Relaxed structures from a DFT study of the reaction Ge (adatom) + Si (top layer) → Ge (top layer) + Si (adatom) (an adatom's exchange into the top layer) on clean Si(001)-2×1

They can include metastable forms and reference structures, such as a clean host or a free molecule. Learned potentials proposed many of the starting structures, and made any amorphous part.

A slab (GeH32Si112), relaxed in r2SCAN+rVV10 with the first 64 atoms held:
145
Lattice="15.3748 0 0 0 15.3748 0 0 0 25" pbc="T T F"
H 1.922 0.789 6
H 5.766 0.789 6
H 9.609 0.789 6
H 13.453 0.789 6
H 1.922 3.055 6
H 5.766 3.055 6
H 9.609 3.055 6
H 13.453 3.055 6
H 1.922 4.633 6
H 5.766 4.633 6
H 9.609 4.633 6
H 13.453 4.633 6
H 1.922 6.899 6
H 5.766 6.899 6
H 9.609 6.899 6
H 13.453 6.899 6
H 1.922 8.476 6
H 5.766 8.476 6
H 9.609 8.476 6
H 13.453 8.476 6
H 1.922 10.742 6
H 5.766 10.742 6
H 9.609 10.742 6
H 13.453 10.742 6
H 1.922 12.32 6
H 5.766 12.32 6
H 9.609 12.32 6
H 13.453 12.32 6
H 1.922 14.586 6
H 5.766 14.586 6
H 9.609 14.586 6
H 13.453 14.586 6
Si 1.922 1.922 6.968
Si 5.766 1.922 6.968
Si 9.609 1.922 6.968
Si 13.453 1.922 6.968
Si 1.922 5.766 6.968
Si 5.766 5.766 6.968
Si 9.609 5.766 6.968
Si 13.453 5.766 6.968
Si 1.922 9.609 6.968
Si 5.766 9.609 6.968
Si 9.609 9.609 6.968
Si 13.453 9.609 6.968
Si 1.922 13.453 6.968
Si 5.766 13.453 6.968
Si 9.609 13.453 6.968
Si 13.453 13.453 6.968
Si 0 1.922 8.327
Si 3.844 1.922 8.327
Si 7.687 1.922 8.327
Si 11.531 1.922 8.327
Si 0 5.766 8.327
Si 3.844 5.766 8.327
Si 7.687 5.766 8.327
Si 11.531 5.766 8.327
Si 0 9.609 8.327
Si 3.844 9.609 8.327
Si 7.687 9.609 8.327
Si 11.531 9.609 8.327
Si 0 13.453 8.327
Si 3.844 13.453 8.327
Si 7.687 13.453 8.327
Si 11.531 13.453 8.327
Si 3.897 0.002 9.673
Si 15.355 0.001 9.684
Si 3.871 3.844 9.688
Si 7.647 3.844 9.694
Si 11.551 3.844 9.683
Si 15.318 3.844 9.679
Si 3.896 7.685 9.673
Si 7.681 7.692 9.696
Si 11.564 7.689 9.695
Si 15.354 7.686 9.684
Si 3.864 11.531 9.684
Si 7.628 11.531 9.678
Si 11.56 11.531 9.667
Si 15.326 11.531 9.67
Si 7.681 15.37 9.696
Si 11.564 15.373 9.696
Si 1.948 0 10.941
Si 1.898 3.844 10.937
Si 1.947 7.689 10.941
Si 1.894 11.532 10.94
Si 9.599 11.53 10.914
Si 9.604 3.844 10.967
Si 9.627 7.716 11.007
Si 9.628 15.345 11.008
Si 5.78 0.005 11.118
Si 13.467 0.013 11.127
Si 5.752 3.843 11.147
Si 13.433 3.844 11.132
Si 5.779 7.681 11.117
Si 13.467 7.675 11.127
Si 5.738 11.531 11.138
Si 13.441 11.531 11.11
Si 1.921 1.923 12.265
Si 9.613 1.919 12.296
Si 1.921 5.765 12.265
Si 9.613 5.768 12.296
Si 1.911 9.611 12.269
Si 9.587 9.676 12.305
Si 9.587 13.384 12.305
Si 1.911 13.452 12.269
Si 5.751 1.913 12.544
Si 13.464 1.928 12.546
Si 5.751 5.774 12.544
Si 13.465 5.76 12.546
Si 5.742 9.59 12.522
Si 13.464 9.608 12.506
Si 5.743 13.471 12.523
Si 13.464 13.455 12.506
Si 3.731 1.81 13.803
Si 7.779 1.918 13.789
Si 11.44 1.906 13.796
Si 0.11 2.033 13.8
Si 0.11 5.653 13.8
Si 7.779 5.771 13.788
Si 11.441 5.782 13.796
Si 3.731 5.878 13.803
Si 3.733 9.498 13.796
Si 0.09 9.72 13.801
Si 7.754 9.695 13.772
Si 11.446 9.705 13.786
Si 0.09 13.34 13.802
Si 7.754 13.363 13.773
Si 11.446 13.358 13.785
Si 3.733 13.564 13.796
Si 2.854 3.844 14.535
Si 0.979 7.689 14.531
Si 2.86 11.531 14.524
Si 0.978 15.371 14.531
Si 8.467 7.737 14.825
Si 8.477 15.324 14.811
Si 8.444 3.845 14.921
Si 10.778 3.844 14.922
Si 10.779 7.744 14.89
Si 10.785 15.319 14.894
Si 10.071 11.531 15.16
Si 0.631 3.842 15.264
Si 3.202 7.692 15.26
Si 0.627 11.53 15.261
Si 12.266 11.533 15.316
Si 3.201 15.371 15.26
Ge 7.726 11.528 15.41

A slab (GeH32Si112), relaxed in r2SCAN+rVV10 with the first 64 atoms held:
145
Lattice="15.3748 0 0 0 15.3748 0 0 0 25" pbc="T T F"
H 1.922 0.789 6
H 5.766 0.789 6
H 9.609 0.789 6
H 13.453 0.789 6
H 1.922 3.055 6
H 5.766 3.055 6
H 9.609 3.055 6
H 13.453 3.055 6
H 1.922 4.633 6
H 5.766 4.633 6
H 9.609 4.633 6
H 13.453 4.633 6
H 1.922 6.899 6
H 5.766 6.899 6
H 9.609 6.899 6
H 13.453 6.899 6
H 1.922 8.476 6
H 5.766 8.476 6
H 9.609 8.476 6
H 13.453 8.476 6
H 1.922 10.742 6
H 5.766 10.742 6
H 9.609 10.742 6
H 13.453 10.742 6
H 1.922 12.32 6
H 5.766 12.32 6
H 9.609 12.32 6
H 13.453 12.32 6
H 1.922 14.586 6
H 5.766 14.586 6
H 9.609 14.586 6
H 13.453 14.586 6
Si 1.922 1.922 6.968
Si 5.766 1.922 6.968
Si 9.609 1.922 6.968
Si 13.453 1.922 6.968
Si 1.922 5.766 6.968
Si 5.766 5.766 6.968
Si 9.609 5.766 6.968
Si 13.453 5.766 6.968
Si 1.922 9.609 6.968
Si 5.766 9.609 6.968
Si 9.609 9.609 6.968
Si 13.453 9.609 6.968
Si 1.922 13.453 6.968
Si 5.766 13.453 6.968
Si 9.609 13.453 6.968
Si 13.453 13.453 6.968
Si 0 1.922 8.327
Si 3.844 1.922 8.327
Si 7.687 1.922 8.327
Si 11.531 1.922 8.327
Si 0 5.766 8.327
Si 3.844 5.766 8.327
Si 7.687 5.766 8.327
Si 11.531 5.766 8.327
Si 0 9.609 8.327
Si 3.844 9.609 8.327
Si 7.687 9.609 8.327
Si 11.531 9.609 8.327
Si 0 13.453 8.327
Si 3.844 13.453 8.327
Si 7.687 13.453 8.327
Si 11.531 13.453 8.327
Si 3.908 0 9.684
Si 15.357 0.001 9.682
Si 3.873 3.848 9.696
Si 7.633 3.847 9.694
Si 11.537 3.847 9.699
Si 15.315 3.842 9.68
Si 3.895 7.678 9.665
Si 7.682 7.689 9.689
Si 11.596 7.687 9.686
Si 15.365 7.684 9.678
Si 3.84 11.542 9.663
Si 7.633 11.53 9.679
Si 11.548 11.534 9.684
Si 15.314 11.534 9.674
Si 7.67 15.368 9.692
Si 11.58 15.367 9.696
Si 1.951 0.005 10.938
Si 1.895 3.847 10.94
Si 1.956 7.684 10.938
Si 1.888 11.532 10.939
Si 9.573 3.862 10.984
Si 9.65 7.668 10.963
Si 9.586 11.504 10.953
Si 9.625 15.348 10.979
Si 5.794 0.008 11.148
Si 13.482 0.006 11.138
Si 13.43 3.841 11.136
Si 5.775 7.661 11.1
Si 13.495 7.674 11.128
Si 13.434 11.534 11.126
Si 5.716 11.563 11.086
Si 5.754 3.867 11.165
Si 1.923 1.925 12.266
Si 9.6 1.912 12.283
Si 1.93 5.767 12.272
Si 9.587 5.782 12.34
Si 1.939 9.608 12.262
Si 9.671 9.594 12.288
Si 9.581 13.398 12.314
Si 1.918 13.457 12.26
Si 5.69 9.621 12.405
Si 13.462 5.756 12.544
Si 13.505 9.607 12.51
Si 5.742 13.45 12.546
Si 13.473 13.455 12.536
Si 5.766 1.933 12.557
Si 13.452 1.922 12.552
Si 5.797 5.795 12.593
Si 7.706 9.646 13.568
Si 3.735 1.826 13.803
Si 11.419 1.827 13.799
Si 0.108 2.03 13.802
Si 7.786 2.047 13.822
Si 0.111 5.657 13.803
Si 3.748 5.888 13.807
Si 11.453 5.884 13.812
Si 11.523 9.444 13.789
Si 3.762 9.507 13.791
Si 0.13 9.709 13.789
Si 0.114 13.343 13.805
Si 11.454 13.549 13.8
Si 3.724 13.57 13.8
Si 7.818 5.798 13.896
Si 7.739 13.35 13.855
Si 0.993 0.002 14.536
Si 2.861 3.86 14.539
Si 10.548 3.869 14.536
Si 1.008 7.682 14.533
Si 2.865 11.529 14.525
Si 10.717 11.475 14.512
Si 8.66 0.012 14.565
Ge 8.615 7.81 15.094
Si 8.417 11.402 15.054
Si 8.336 3.883 15.23
Si 10.891 15.37 15.231
Si 3.217 0.01 15.264
Si 0.636 3.845 15.26
Si 3.237 7.703 15.262
Si 11.071 7.689 15.316
Si 0.641 11.521 15.255
Si 7.155 9.55 15.902
